Relaxed crystal structures

HgGeTeO6 (P312), relaxed in r2SCANh:
{"group": "P312", "cell": {"a": 5.057, "c": 4.983}, "sites": [["Hg", "1a", 0, 0, 0], ["Ge", "1d", "1/3", "2/3", 0.5], ["Te", "1f", "2/3", "1/3", 0.5], ["O", "6l", 0.0042, 0.3769, 0.7109]]}

SrHgO2 (R-3m), relaxed in r2SCANh:
{"group": "R-3m", "cell": {"a": 3.826, "c": 19.031}, "sites": [["Hg", "3a", 0, 0, 0], ["Sr", "3b", 0, 0, 0.5], ["O", "6c", 0, 0, 0.1028]]}

BaHgO2 (R-3m), relaxed in r2SCANh:
{"group": "R-3m", "cell": {"a": 4.118, "c": 19.389}, "sites": [["Hg", "3a", 0, 0, 0], ["Ba", "3b", 0, 0, 0.5], ["O", "6c", 0, 0, 0.1009]]}

HgSi2O5 (C2), relaxed in r2SCANh:
{"group": "C2", "cell": {"a": 8.578, "b": 4.797, "c": 7.094, "beta": 113.75}, "sites": [["Hg", "2b", 0, 0.5, 0.5], ["Si", "4c", 0.1912, 0.0967, 0.0842], ["O", "2a", 0, 0.2214, 0], ["O", "4c", 0.1851, 0.842, -0.0686], ["O", "4c", 0.2552, -0.0041, 0.3197]]}

HgSi2O5 (C2), relaxed in r2SCANh:
{"group": "C2", "cell": {"a": 8.581, "b": 4.718, "c": 6.313, "beta": 96.04}, "sites": [["Hg", "2b", 0, 0, 0.5], ["Si", "4c", 0.169, 0.1222, 0.0873], ["O", "2a", 0, 0.2547, 0], ["O", "4c", 0.2038, 0.8751, -0.0813], ["O", "4c", 0.1767, -0.0028, 0.3239]]}

Hg2Si2O5 (C2), relaxed in r2SCANh:
{"group": "C2", "cell": {"a": 8.755, "b": 4.737, "c": 8.115, "beta": 112.27}, "sites": [["Hg", "4c", 0.0871, 0, 0.4077], ["Si", "4c", 0.1878, 0.1281, 0.0743], ["O", "2a", 0, 0.2496, 0], ["O", "4c", 0.1915, 0.8826, -0.0648], ["O", "4c", 0.2459, 0.0149, 0.2743]]}

HgWO4 (C2/c), relaxed in r2SCANh:
{"group": "C2/c", "cell": {"a": 11.354, "b": 6.061, "c": 5.131, "beta": 112.58}, "sites": [["Hg", "4c", 0.25, 0.25, 0], ["W", "4e", 0, 0.1874, 0.25], ["O", "8f", 0.0963, 0.092, 0.0299], ["O", "8f", 0.1149, 0.364, 0.4731]]}

HgSi2O5 (P1), relaxed in r2SCANh:
{"group": "P1", "cell": {"a": 4.973, "b": 4.775, "c": 6.565, "alpha": 90.77, "beta": 89.38, "gamma": 119.08}, "sites": [["Hg", "1a", 0.5, 0.997, 0.5], ["Si", "1a", 0.3335, 0.2694, 0.0949], ["Si", "1a", 0.687, 0.9408, 0.9284], ["O", "1a", 0.0136, 0.2278, 0.0066], ["O", "1a", 0.4395, 0.0684, 0.9457], ["O", "1a", 0.5878, 0.6458, 0.0838], ["O", "1a", 0.2827, 0.1527, 0.3263], ["O", "1a", 0.6934, 0.8361, 0.6947]]}

HgSi2O5 (Cmm2), relaxed in r2SCANh:
{"group": "Cmm2", "cell": {"a": 5.494, "b": 8.296, "c": 5.25}, "sites": [["Hg", "2a", 0, 0, 0], ["Si", "4e", 0, 0.306, 0.3169], ["O", "2b", 0, 0.5, 0.3021], ["O", "4c", 0.25, 0.25, 0.4637], ["O", "4e", 0, 0.2375, 0.0296]]}
